Relaxed structures from a DFT study of these cases:
- W in place of one Ti atom in the top plane of the Ti(0001) surface
- W in place of one Ti atom 2.2 Å below the Ti(0001) surface
- W in place of one Ti atom 4.5 Å below the Ti(0001) surface

They can include metastable forms, forms that only their symmetry keeps from distorting, and reference structures, such as a clean host or a free molecule. Many lattices were held, and may come from another functional. Learned potentials proposed many of the starting structures, and made any amorphous part.

A slab (41 Ti and 1 W atoms), relaxed in rev-vdW-DF2 with the first 14 atoms held:
42
Lattice="7.7096 0 0 -3.8548 6.6767 0 0 0 25" pbc="T T F"
Ti 6.058 0.318 5.5
Ti 1.101 1.272 5.5
Ti 3.855 2.225 5.5
Ti -1.101 3.179 5.5
Ti 1.652 4.133 5.5
Ti 4.405 5.087 5.5
Ti -0.551 6.041 5.5
Ti 4.406 0.636 7.805
Ti -0.551 1.59 7.805
Ti 2.203 2.543 7.805
Ti 4.956 3.497 7.805
Ti 0 4.451 7.805
Ti 2.753 5.405 7.805
Ti -2.203 6.359 7.805
Ti 6.07 0.317 10.149
Ti 1.108 1.27 10.131
Ti 3.853 2.223 10.132
Ti -1.099 3.179 10.132
Ti 1.65 4.142 10.149
Ti 4.401 5.079 10.149
Ti -0.549 6.044 10.131
Ti 4.385 0.647 12.428
Ti -0.491 1.63 12.436
Ti 2.207 2.517 12.429
Ti 4.969 3.428 12.435
Ti -0.057 4.479 12.437
Ti 2.758 5.404 12.43
Ti -2.174 6.372 12.428
Ti 6.04 0.441 14.705
Ti 1.564 4.05 14.709
Ti 4.533 5.041 14.705
Ti -1.091 3.176 14.837
Ti 1.083 1.183 14.855
Ti 3.8 2.283 14.854
Ti -0.46 6.061 14.857
W 2.765 5.407 16.525
Ti 4.486 0.645 16.993
Ti -0.545 1.573 17.036
Ti 2.166 2.594 16.991
Ti 4.954 3.504 17.031
Ti 0.022 4.451 17.034
Ti -2.221 6.289 16.994

A slab (41 Ti and 1 W atoms), relaxed in rev-vdW-DF2 with the first 14 atoms held:
42
Lattice="7.7096 0 0 -3.8548 6.6767 0 0 0 25" pbc="T T F"
Ti 6.058 0.318 5.5
Ti 1.101 1.272 5.5
Ti 3.855 2.225 5.5
Ti -1.101 3.179 5.5
Ti 1.652 4.133 5.5
Ti 4.405 5.087 5.5
Ti -0.551 6.041 5.5
Ti 4.406 0.636 7.805
Ti -0.551 1.59 7.805
Ti 2.203 2.543 7.805
Ti 4.956 3.497 7.805
Ti 0 4.451 7.805
Ti 2.753 5.405 7.805
Ti -2.203 6.359 7.805
Ti 6.076 0.32 10.148
Ti 3.838 2.228 10.144
Ti -1.107 3.168 10.142
Ti 4.413 5.081 10.128
Ti -0.551 6.035 10.128
Ti 1.106 1.29 10.16
Ti 1.663 4.122 10.165
Ti 4.425 0.598 12.412
Ti 4.98 3.453 12.424
Ti -0.01 4.457 12.428
Ti 2.776 5.383 12.423
Ti -2.235 6.338 12.428
Ti -0.546 1.62 12.451
Ti 2.23 2.539 12.487
W -0.633 6.21 14.627
Ti 6.139 0.387 14.767
Ti 1.074 1.288 14.77
Ti 3.935 2.241 14.769
Ti 1.506 4.355 14.844
Ti 4.306 5.01 14.765
Ti -1.077 3.393 14.899
Ti 4.436 0.4 16.836
Ti 2.217 2.575 16.831
Ti -2.086 6.136 16.818
Ti -0.503 1.607 16.947
Ti 4.978 3.427 17.018
Ti 2.793 5.39 16.996
Ti 0.058 4.395 17.243

A slab (41 Ti and 1 W atoms), relaxed in rev-vdW-DF2 with the first 14 atoms held:
42
Lattice="7.7096 0 0 -3.8548 6.6767 0 0 0 25" pbc="T T F"
Ti 6.058 0.318 5.5
Ti 1.101 1.272 5.5
Ti 3.855 2.225 5.5
Ti -1.101 3.179 5.5
Ti 1.652 4.133 5.5
Ti 4.405 5.087 5.5
Ti -0.551 6.041 5.5
Ti 4.406 0.636 7.805
Ti -0.551 1.59 7.805
Ti 2.203 2.543 7.805
Ti 4.956 3.497 7.805
Ti 0 4.451 7.805
Ti 2.753 5.405 7.805
Ti -2.203 6.359 7.805
Ti 6.052 0.329 10.142
Ti 1.094 1.261 10.142
Ti 3.85 2.221 10.14
Ti -1.089 3.179 10.141
Ti 1.65 4.139 10.139
Ti 4.411 5.086 10.138
Ti -0.551 6.04 10.134
Ti -0.553 1.591 12.435
Ti 2.182 2.566 12.422
Ti 4.944 3.468 12.42
Ti 2.783 5.411 12.421
Ti 4.385 0.604 12.468
Ti -0.018 4.484 12.467
Ti -2.169 6.356 12.467
Ti 6.067 0.312 14.782
Ti 1.098 1.283 14.779
Ti 3.83 2.214 14.767
Ti -1.113 3.18 14.781
Ti 1.651 4.166 14.767
Ti 4.425 5.068 14.768
W -0.555 6.048 14.812
Ti 4.4 0.63 16.939
Ti -0.552 1.591 16.947
Ti 2.188 2.573 16.934
Ti 4.935 3.468 16.941
Ti -0.001 4.459 16.938
Ti 2.786 5.401 16.942
Ti -2.2 6.354 16.935

A slab (41 Ti and 1 W atoms), relaxed in rev-vdW-DF2 with the first 14 atoms held:
42
Lattice="7.7096 0 0 -3.8548 6.6767 0 0 0 25" pbc="T T F"
Ti 6.058 0.318 5.5
Ti 1.101 1.272 5.5
Ti 3.855 2.225 5.5
Ti -1.101 3.179 5.5
Ti 1.652 4.133 5.5
Ti 4.405 5.087 5.5
Ti -0.551 6.041 5.5
Ti 4.406 0.636 7.805
Ti -0.551 1.59 7.805
Ti 2.203 2.543 7.805
Ti 4.956 3.497 7.805
Ti 0 4.451 7.805
Ti 2.753 5.405 7.805
Ti -2.203 6.359 7.805
Ti 6.077 0.342 10.131
Ti 1.07 1.279 10.132
Ti 3.827 2.222 10.143
Ti -1.094 3.15 10.131
Ti 1.659 4.159 10.144
Ti 4.421 5.067 10.144
Ti -0.551 6.042 10.154
Ti 4.446 0.641 12.433
Ti 2.173 2.542 12.436
Ti 4.974 3.47 12.435
Ti -0.015 4.416 12.433
Ti 2.767 5.433 12.436
Ti -2.225 6.39 12.433
W -0.546 1.589 12.476
Ti 6.085 0.341 14.809
Ti 1.064 1.286 14.808
Ti 3.813 2.221 14.789
Ti -1.099 3.141 14.807
Ti 1.665 4.17 14.786
Ti 4.427 5.056 14.787
Ti -0.553 6.041 14.764
Ti 4.399 0.627 16.932
Ti 4.946 3.476 16.949
Ti -0.005 4.458 16.93
Ti -2.196 6.359 16.93
Ti -0.552 1.589 17.014
Ti 2.188 2.564 16.95
Ti 2.774 5.406 16.95
